Relaxed structures from a DFT study of these cases:
- the reaction Zn* + pyridine(g) → Zn(py)* (py = pyridine) at a top Zn atom (originally bonded to 4 F and 1 O) on fluorinated wurtzite ZnO(10-10), with 11.9 F per nm²
- a top Zn atom (originally bonded to 4 F and 1 O) carrying 1 py (py = pyridine) on fluorinated wurtzite ZnO(10-10), with 11.9 F per nm²
- the reaction Zn* + 2 F* + pyridine(g) → Zn vacancy + ZnF2(py)(g) (py = pyridine) at a top Zn atom (originally bonded to 4 F and 1 O) on fluorinated wurtzite ZnO(10-10), with 11.9 F per nm²
- the reaction Zn* + 2 F* → Zn vacancy + ZnF2(g) at a top Zn atom (originally bonded to 4 F and 1 O) on fluorinated wurtzite ZnO(10-10), with 11.9 F per nm²
- the reaction Zn(py)* + 2 F* → Zn vacancy + ZnF2(py)(g) (py = pyridine) at a top Zn atom (originally bonded to 4 F and 1 O) on fluorinated wurtzite ZnO(10-10), with 11.9 F per nm²

They can include metastable forms and reference structures, such as a clean host or a free molecule. Learned potentials proposed many of the starting structures, and made any amorphous part.

A slab (C5F32H5NO48Zn64), relaxed in r2SCAN+rVV10 with the first 72 atoms held:
155
Lattice="12.232 0 0 -5.4269 10.9622 0 0 0 32.5" pbc="T T F"
F 7.604 2.604 6
F 3.189 5.344 6
F -1.225 8.085 6
F 6.592 10.825 6
F 5.708 0.108 6.566
F 1.293 2.848 6.566
F 9.11 5.589 6.566
F 4.696 8.329 6.566
Zn 0.763 1.065 7.164
Zn 8.58 3.806 7.164
Zn 4.166 6.546 7.164
Zn -0.249 9.287 7.164
Zn 6.806 1.475 7.353
Zn 2.391 4.216 7.353
Zn -2.023 6.957 7.353
Zn 5.794 9.697 7.353
O 2.419 0.333 7.753
O 10.237 3.073 7.753
O 5.822 5.814 7.753
O 1.407 8.554 7.753
F 8.484 0.379 7.923
F 4.069 3.119 7.923
F -0.345 5.86 7.923
F 7.472 8.6 7.923
O 11.643 0.29 8.563
Zn 10.093 1.431 8.645
O 7.228 3.031 8.563
Zn 5.678 4.171 8.645
O 2.813 5.771 8.563
Zn 1.264 6.912 8.645
O -1.601 8.512 8.563
Zn -3.151 9.652 8.645
Zn 3.641 1.34 8.679
Zn -0.774 4.081 8.679
Zn 7.043 6.822 8.679
Zn 2.629 9.562 8.679
F 5.519 0.695 8.988
F 1.105 3.436 8.988
F 8.922 6.176 8.988
F 4.507 8.917 8.988
Zn 12.2 0.006 10.413
Zn 7.785 2.747 10.413
Zn 3.371 5.487 10.413
Zn -1.044 8.228 10.413
O 9.46 1.704 10.505
O 5.045 4.444 10.505
O 0.63 7.185 10.505
O -3.784 9.925 10.505
O 3.331 1.725 10.573
O -1.083 4.466 10.573
O 6.734 7.206 10.573
O 2.319 9.947 10.573
Zn 6.114 0.017 10.766
Zn 1.699 2.757 10.766
Zn -2.716 5.498 10.766
Zn 5.102 8.238 10.766
Zn 9.171 0.023 11.44
Zn 10.832 2.724 11.447
Zn 4.756 2.763 11.44
Zn 0.342 5.504 11.44
Zn 6.417 5.465 11.447
Zn -4.073 8.244 11.44
Zn 2.002 8.205 11.447
Zn -2.412 10.946 11.447
O 0.27 1.677 11.48
O 6.446 1.766 11.519
O 8.087 4.417 11.48
O 2.031 4.507 11.519
O -2.384 7.247 11.519
O 3.673 7.158 11.48
O -0.742 9.898 11.48
O 5.433 9.988 11.519
O 2.482 0.298 13.337
O 8.655 0.388 13.307
Zn 0.804 1.345 13.349
O 10.311 3.04 13.348
O 4.238 3.128 13.31
Zn 8.617 4.048 13.337
O 5.876 5.769 13.341
O -0.148 5.869 13.325
Zn 4.182 6.793 13.346
O 7.663 8.609 13.303
Zn -0.194 9.549 13.343
Zn 6.978 1.41 13.38
Zn 2.552 4.151 13.384
Zn -1.824 6.889 13.371
O 1.476 8.499 13.356
Zn 5.993 9.633 13.356
Zn 7.33 6.845 14.009
Zn 2.904 9.596 14.043
Zn 3.905 1.381 14.067
Zn -0.511 4.136 14.109
O 5.547 0.341 14.221
O 1.124 3.083 14.236
O 8.96 5.809 14.169
O 4.549 8.564 14.169
O 11.665 0.341 14.304
O 2.835 5.816 14.347
O -1.53 8.548 14.338
Zn 9.991 1.372 14.407
O 7.272 3.069 14.351
Zn 5.585 4.096 14.412
Zn -3.208 9.574 14.392
Zn 1.152 6.844 14.489
F 6.779 7.496 15.809
F 2.304 10.252 15.839
F 3.31 2.015 15.858
F -1.113 4.826 15.875
Zn 4.905 8.169 16.03
Zn 0.09 0.033 16.123
Zn 1.417 2.745 16.148
Zn 9.242 5.444 16.062
Zn 0.412 10.916 16.114
Zn 7.918 2.803 16.21
Zn 3.452 5.485 16.202
Zn -0.918 8.283 16.212
O -3.788 9.873 16.221
O 9.457 1.637 16.27
O 5.03 4.358 16.262
O 0.648 7.171 16.364
F -2.632 7.277 16.726
F 5.284 9.941 16.845
F 6.315 1.715 16.901
F 1.838 4.501 16.867
O 3.802 7.129 17.04
O 0.312 1.614 17.087
O 8.05 4.468 17.072
O -0.817 9.95 17.08
Zn 9.032 0.053 17.437
Zn 7.992 8.335 17.428
Zn 4.635 2.819 17.477
Zn 10.864 2.309 17.646
Zn 6.356 5.2 17.596
Zn 2.137 7.853 17.587
Zn -2.495 10.71 17.592
Zn 0.115 5.718 17.781
F 3.549 1.469 18.299
F -0.739 4.01 18.277
F 6.92 6.959 18.257
F 2.543 9.638 18.266
F 9.85 1.139 18.821
F 5.481 3.951 18.815
F 1.587 6.483 18.835
F -3.502 9.52 18.782
H 9.597 5.191 18.96
N -1.202 6.675 19.102
H 0.114 8.242 19.404
C -2.352 6.095 19.485
C -0.817 7.798 19.729
C -3.141 6.609 20.499
H 8.168 6.108 20.758
C -1.55 8.369 20.752
C -2.733 7.765 21.147
H -1.198 9.282 21.214
H -3.336 8.196 21.937

A slab (C5F32H5NO48Zn64), relaxed in r2SCAN+rVV10 with the first 72 atoms held:
155
Lattice="12.232 0 0 -5.4269 10.9622 0 0 0 32.5" pbc="T T F"
F 7.604 2.604 6
F 3.189 5.344 6
F -1.225 8.085 6
F 6.592 10.825 6
F 5.708 0.108 6.566
F 1.293 2.848 6.566
F 9.11 5.589 6.566
F 4.696 8.329 6.566
Zn 0.763 1.065 7.164
Zn 8.58 3.806 7.164
Zn 4.166 6.546 7.164
Zn -0.249 9.287 7.164
Zn 6.806 1.475 7.353
Zn 2.391 4.216 7.353
Zn -2.023 6.957 7.353
Zn 5.794 9.697 7.353
O 2.419 0.333 7.753
O 10.237 3.073 7.753
O 5.822 5.814 7.753
O 1.407 8.554 7.753
F 8.484 0.379 7.923
F 4.069 3.119 7.923
F -0.345 5.86 7.923
F 7.472 8.6 7.923
O 11.643 0.29 8.563
Zn 10.093 1.431 8.645
O 7.228 3.031 8.563
Zn 5.678 4.171 8.645
O 2.813 5.771 8.563
Zn 1.264 6.912 8.645
O -1.601 8.512 8.563
Zn -3.151 9.652 8.645
Zn 3.641 1.34 8.679
Zn -0.774 4.081 8.679
Zn 7.043 6.822 8.679
Zn 2.629 9.562 8.679
F 5.519 0.695 8.988
F 1.105 3.436 8.988
F 8.922 6.176 8.988
F 4.507 8.917 8.988
Zn 12.2 0.006 10.413
Zn 7.785 2.747 10.413
Zn 3.371 5.487 10.413
Zn -1.044 8.228 10.413
O 9.46 1.704 10.505
O 5.045 4.444 10.505
O 0.63 7.185 10.505
O -3.784 9.925 10.505
O 3.331 1.725 10.573
O -1.083 4.466 10.573
O 6.734 7.206 10.573
O 2.319 9.947 10.573
Zn 6.114 0.017 10.766
Zn 1.699 2.757 10.766
Zn -2.716 5.498 10.766
Zn 5.102 8.238 10.766
Zn 9.171 0.023 11.44
Zn 10.832 2.724 11.447
Zn 4.756 2.763 11.44
Zn 0.342 5.504 11.44
Zn 6.417 5.465 11.447
Zn -4.073 8.244 11.44
Zn 2.002 8.205 11.447
Zn -2.412 10.946 11.447
O 0.27 1.677 11.48
O 6.446 1.766 11.519
O 8.087 4.417 11.48
O 2.031 4.507 11.519
O -2.384 7.247 11.519
O 3.673 7.158 11.48
O -0.742 9.898 11.48
O 5.433 9.988 11.519
O 2.473 0.299 13.34
O 8.656 0.376 13.303
Zn 0.791 1.331 13.344
O 10.294 3.029 13.321
O 4.243 3.125 13.306
Zn 8.624 4.075 13.35
O 5.896 5.789 13.342
O -0.165 5.859 13.337
Zn 4.207 6.815 13.346
O 1.475 8.537 13.307
O 7.645 8.607 13.312
Zn 6.984 1.401 13.374
Zn 2.568 4.152 13.369
Zn -1.836 6.903 13.382
Zn -0.218 9.54 13.353
Zn 5.968 9.631 13.382
Zn 3.918 1.368 14.043
Zn -0.532 4.123 14.095
Zn 7.349 6.848 14.06
Zn 2.887 9.596 14.072
O 5.552 0.335 14.218
O 1.129 3.093 14.206
O 8.984 5.812 14.241
O 4.533 8.562 14.237
O 11.667 0.345 14.339
O 7.26 3.075 14.321
O 2.856 5.81 14.337
O -1.575 8.563 14.349
Zn 9.98 1.374 14.389
Zn 5.587 4.111 14.39
Zn 1.181 6.874 14.416
Zn -3.246 9.59 14.417
F 3.311 2.023 15.829
F 6.747 7.502 15.846
F 2.317 10.315 15.847
F -1.275 4.339 15.913
Zn 1.429 2.718 16.075
Zn 9.305 5.433 16.15
Zn 4.855 8.161 16.117
Zn 0.419 10.901 16.112
Zn 0.063 0.096 16.193
O 9.399 1.641 16.236
Zn 7.865 2.817 16.18
O 5.036 4.39 16.24
Zn 3.475 5.539 16.174
O 0.77 7.414 16.181
Zn -0.893 8.287 16.222
O -3.827 9.899 16.259
F 6.268 1.734 16.895
F -2.553 7.241 16.868
F 5.291 9.948 16.877
F 1.975 4.392 17.03
O 0.244 1.743 17.095
O 8.025 4.46 17.069
O -0.834 9.973 17.08
O 3.766 7.108 17.161
Zn 4.61 2.847 17.419
Zn 9.046 0.079 17.462
Zn 10.741 2.492 17.471
Zn 8.02 8.335 17.454
Zn 6.364 5.221 17.603
Zn 2.033 7.861 17.55
Zn -2.491 10.706 17.609
F 3.498 1.519 18.271
F 6.95 6.967 18.289
F 2.596 9.625 18.261
F -0.972 4.091 18.491
Zn 0.779 4.803 18.67
F 9.922 1.217 18.769
F 5.382 4.009 18.808
F -3.477 9.528 18.829
F 1.267 6.592 18.91
H 0.087 2.166 19.781
N 1.641 3.526 19.924
H 3.29 4.756 20.142
C 1.078 2.333 20.184
C 2.872 3.788 20.391
C 1.733 1.362 20.917
H 1.255 0.406 21.081
C 3.585 2.865 21.134
C 3.007 1.631 21.398
H 4.584 3.11 21.464
H 3.55 0.881 21.959

A slab (C5F32H5NO48Zn64), relaxed in r2SCAN+rVV10 with the first 72 atoms held:
155
Lattice="12.232 0 0 -5.4269 10.9622 0 0 0 32.5" pbc="T T F"
F 7.604 2.604 6
F 3.189 5.344 6
F -1.225 8.085 6
F 6.592 10.825 6
F 5.708 0.108 6.566
F 1.293 2.848 6.566
F 9.11 5.589 6.566
F 4.696 8.329 6.566
Zn 0.763 1.065 7.164
Zn 8.58 3.806 7.164
Zn 4.166 6.546 7.164
Zn -0.249 9.287 7.164
Zn 6.806 1.475 7.353
Zn 2.391 4.216 7.353
Zn -2.023 6.957 7.353
Zn 5.794 9.697 7.353
O 2.419 0.333 7.753
O 10.237 3.073 7.753
O 5.822 5.814 7.753
O 1.407 8.554 7.753
F 8.484 0.379 7.923
F 4.069 3.119 7.923
F -0.345 5.86 7.923
F 7.472 8.6 7.923
O 11.643 0.29 8.563
Zn 10.093 1.431 8.645
O 7.228 3.031 8.563
Zn 5.678 4.171 8.645
O 2.813 5.771 8.563
Zn 1.264 6.912 8.645
O -1.601 8.512 8.563
Zn -3.151 9.652 8.645
Zn 3.641 1.34 8.679
Zn -0.774 4.081 8.679
Zn 7.043 6.822 8.679
Zn 2.629 9.562 8.679
F 5.519 0.695 8.988
F 1.105 3.436 8.988
F 8.922 6.176 8.988
F 4.507 8.917 8.988
Zn 12.2 0.006 10.413
Zn 7.785 2.747 10.413
Zn 3.371 5.487 10.413
Zn -1.044 8.228 10.413
O 9.46 1.704 10.505
O 5.045 4.444 10.505
O 0.63 7.185 10.505
O -3.784 9.925 10.505
O 3.331 1.725 10.573
O -1.083 4.466 10.573
O 6.734 7.206 10.573
O 2.319 9.947 10.573
Zn 6.114 0.017 10.766
Zn 1.699 2.757 10.766
Zn -2.716 5.498 10.766
Zn 5.102 8.238 10.766
Zn 9.171 0.023 11.44
Zn 10.832 2.724 11.447
Zn 4.756 2.763 11.44
Zn 0.342 5.504 11.44
Zn 6.417 5.465 11.447
Zn -4.073 8.244 11.44
Zn 2.002 8.205 11.447
Zn -2.412 10.946 11.447
O 0.27 1.677 11.48
O 6.446 1.766 11.519
O 8.087 4.417 11.48
O 2.031 4.507 11.519
O -2.384 7.247 11.519
O 3.673 7.158 11.48
O -0.742 9.898 11.48
O 5.433 9.988 11.519
O 2.454 0.318 13.321
O 8.657 0.36 13.346
O 4.223 3.172 13.293
Zn 8.621 4.063 13.345
O 5.895 5.756 13.325
O -0.18 5.864 13.313
Zn 4.2 6.771 13.332
O 1.511 8.52 13.315
O 7.679 8.611 13.321
Zn -0.148 9.572 13.345
Zn 0.762 1.339 13.358
Zn 6.996 1.399 13.375
O 10.291 3.006 13.357
Zn 2.537 4.174 13.38
Zn -1.849 6.908 13.374
Zn 5.986 9.63 13.377
Zn 3.86 1.428 14.001
Zn 7.305 6.86 14.044
Zn -0.542 4.123 14.07
Zn 3.007 9.554 14.13
O 5.491 0.402 14.19
O 1.114 3.098 14.225
O 8.962 5.822 14.211
O 4.632 8.459 14.175
O 7.235 3.087 14.316
O 2.811 5.834 14.342
O -1.524 8.576 14.324
O 11.694 0.321 14.378
Zn 5.562 4.125 14.405
Zn 1.139 6.885 14.385
Zn -3.215 9.61 14.398
Zn 9.991 1.327 14.491
F 1.731 9.758 15.692
F 3.338 2.084 15.833
F -1.099 4.833 15.871
F 6.761 7.315 15.884
F 4.186 10.228 15.963
Zn 5.649 0.065 16.083
Zn 1.447 2.728 16.105
Zn 9.211 5.522 16.121
Zn 0.123 0.023 16.228
Zn 7.839 2.925 16.168
Zn 3.494 5.655 16.172
Zn -0.995 8.332 16.193
Zn 4.973 8.329 16.159
O 9.424 1.861 16.306
O 5.009 4.463 16.253
O 0.586 7.165 16.281
O -3.667 9.925 16.252
F 6.259 1.779 16.879
F 1.888 4.515 16.931
F -2.548 7.255 16.942
O 3.607 7.332 17.007
O 0.247 1.713 17.055
O 8.014 4.53 17.104
Zn 1.995 8.319 17.105
O -0.74 9.914 17.189
F 6.133 9.48 17.345
Zn 4.591 2.915 17.445
Zn 0.191 5.59 17.43
Zn 9.002 0.302 17.498
Zn 7.908 8.416 17.529
Zn 10.834 2.499 17.614
Zn 6.351 5.283 17.632
Zn -2.427 10.679 17.657
F 2.402 9.923 18.187
F 3.556 1.508 18.269
F -0.881 4.222 18.308
F 6.94 6.959 18.397
F 5.292 4.109 18.816
F 9.962 1.234 18.853
F -3.302 9.423 18.866
N 0.72 6.625 19.12
H -1.067 7.687 19.112
H 2.559 5.684 19.274
C 1.952 6.502 19.646
C -0.076 7.623 19.55
C 0.343 8.541 20.495
C 2.438 7.383 20.595
H -0.324 9.34 20.789
H 3.444 7.259 20.97
C 1.624 8.426 21.018
H 1.99 9.147 21.737

A slab (C5F32H5NO48Zn64), relaxed in r2SCAN+rVV10 with the first 72 atoms held:
155
Lattice="12.232 0 0 -5.4269 10.9622 0 0 0 32.5" pbc="T T F"
F 7.604 2.604 6
F 3.189 5.344 6
F -1.225 8.085 6
F 6.592 10.825 6
F 5.708 0.108 6.566
F 1.293 2.848 6.566
F 9.11 5.589 6.566
F 4.696 8.329 6.566
Zn 0.763 1.065 7.164
Zn 8.58 3.806 7.164
Zn 4.166 6.546 7.164
Zn -0.249 9.287 7.164
Zn 6.806 1.475 7.353
Zn 2.391 4.216 7.353
Zn -2.023 6.957 7.353
Zn 5.794 9.697 7.353
O 2.419 0.333 7.753
O 10.237 3.073 7.753
O 5.822 5.814 7.753
O 1.407 8.554 7.753
F 8.484 0.379 7.923
F 4.069 3.119 7.923
F -0.345 5.86 7.923
F 7.472 8.6 7.923
O 11.643 0.29 8.563
Zn 10.093 1.431 8.645
O 7.228 3.031 8.563
Zn 5.678 4.171 8.645
O 2.813 5.771 8.563
Zn 1.264 6.912 8.645
O -1.601 8.512 8.563
Zn -3.151 9.652 8.645
Zn 3.641 1.34 8.679
Zn -0.774 4.081 8.679
Zn 7.043 6.822 8.679
Zn 2.629 9.562 8.679
F 5.519 0.695 8.988
F 1.105 3.436 8.988
F 8.922 6.176 8.988
F 4.507 8.917 8.988
Zn 12.2 0.006 10.413
Zn 7.785 2.747 10.413
Zn 3.371 5.487 10.413
Zn -1.044 8.228 10.413
O 9.46 1.704 10.505
O 5.045 4.444 10.505
O 0.63 7.185 10.505
O -3.784 9.925 10.505
O 3.331 1.725 10.573
O -1.083 4.466 10.573
O 6.734 7.206 10.573
O 2.319 9.947 10.573
Zn 6.114 0.017 10.766
Zn 1.699 2.757 10.766
Zn -2.716 5.498 10.766
Zn 5.102 8.238 10.766
Zn 9.171 0.023 11.44
Zn 10.832 2.724 11.447
Zn 4.756 2.763 11.44
Zn 0.342 5.504 11.44
Zn 6.417 5.465 11.447
Zn -4.073 8.244 11.44
Zn 2.002 8.205 11.447
Zn -2.412 10.946 11.447
O 0.27 1.677 11.48
O 6.446 1.766 11.519
O 8.087 4.417 11.48
O 2.031 4.507 11.519
O -2.384 7.247 11.519
O 3.673 7.158 11.48
O -0.742 9.898 11.48
O 5.433 9.988 11.519
O 2.492 0.29 13.345
O 8.636 0.349 13.33
Zn 0.807 1.318 13.337
O 10.264 3.001 13.3
O 4.261 3.149 13.306
O -0.191 5.832 13.327
O 5.898 5.803 13.341
Zn 4.219 6.846 13.347
O 1.445 8.47 13.329
O 7.666 8.626 13.314
Zn 6.992 1.427 13.372
Zn 8.619 4.084 13.354
Zn 2.586 4.18 13.372
Zn -1.843 6.9 13.383
Zn -0.217 9.531 13.351
Zn 5.986 9.647 13.381
Zn 3.92 1.393 14.02
Zn -0.525 4.074 14.034
Zn 7.33 6.877 14.063
Zn 2.863 9.562 14.061
O 5.553 0.345 14.188
O 1.148 3.085 14.159
O 8.958 5.83 14.238
O 4.547 8.595 14.23
O 11.684 0.351 14.347
O 7.252 3.094 14.333
O 2.875 5.845 14.319
Zn 9.989 1.357 14.396
Zn 5.58 4.143 14.419
Zn 1.156 6.806 14.441
O -1.549 8.545 14.377
Zn -3.222 9.588 14.44
F 3.355 2.056 15.819
F -1.402 4.245 15.794
F 6.722 7.567 15.843
F 2.057 9.849 15.874
Zn 1.468 2.77 16.048
Zn 9.262 5.451 16.139
Zn 4.861 8.282 16.137
Zn 0.353 10.957 16.078
Zn 0.111 0.166 16.207
O 9.423 1.66 16.232
Zn 7.884 2.815 16.182
Zn 3.502 5.666 16.189
Zn -0.886 8.212 16.249
O 5.028 4.47 16.265
O 0.624 7.034 16.29
O -3.812 9.922 16.272
F 6.241 1.759 16.845
F 1.983 4.497 16.776
F -2.59 7.239 16.876
F 5.364 10.021 16.965
O 0.239 1.838 17.053
O 8.047 4.442 17.102
O 3.581 7.328 17.066
O -0.789 9.908 17.059
Zn -1.379 2.804 17.446
Zn 4.575 2.88 17.42
Zn 1.979 8.326 17.426
Zn 7.988 8.348 17.457
Zn 9.267 0.337 17.634
Zn 6.387 5.184 17.646
Zn -2.437 10.639 17.637
Zn 0.612 5.856 17.945
F 3.527 1.468 18.249
F -0.831 4.56 18.198
F 6.894 6.973 18.271
F 2.74 9.97 18.326
F 10.026 1.658 18.81
F 5.377 3.979 18.815
F 0.779 7.68 18.788
F -3.449 9.475 18.829
H 1.141 3.176 19.048
N 1.798 5.1 19.44
C 1.807 3.775 19.66
H 2.555 6.941 19.969
C 2.61 5.88 20.171
C 2.621 3.188 20.611
H 2.6 2.115 20.739
C 3.459 5.363 21.132
C 3.468 3.995 21.357
H 4.108 6.03 21.683
H 4.132 3.561 22.094

A molecule (C5F2H5NZn), relaxed in r2SCAN+rVV10:
14
C5F2H5NZn
Zn -1.801 -2.086 -0.492
F -1.373 -2.601 -2.132
F -2.742 -2.164 1.008
N -0.475 -0.549 -0.129
C 0.413 -0.194 -1.066
C 1.32 0.832 -0.86
C 1.3 1.506 0.354
C 0.378 1.133 1.323
C -0.498 0.097 1.044
H 0.369 -0.764 -1.987
H 2.024 1.094 -1.638
H 1.997 2.312 0.544
H 0.333 1.634 2.28
H -1.244 -0.249 1.75
